Relaxed crystal structures

Ca5Ge3F (I4/mcm), relaxed in r2SCAN:
{"group": "I4/mcm", "cell": {"a": 7.692, "c": 14.617}, "sites": [["Ca", "4c", 0, 0, 0], ["Ca", "16l", 0.1652, 0.6652, 0.1498], ["Ge", "4a", 0, 0, 0.25], ["Ge", "8h", 0.3833, 0.8833, 0], ["F", "4b", 0, 0.5, 0.25]]}
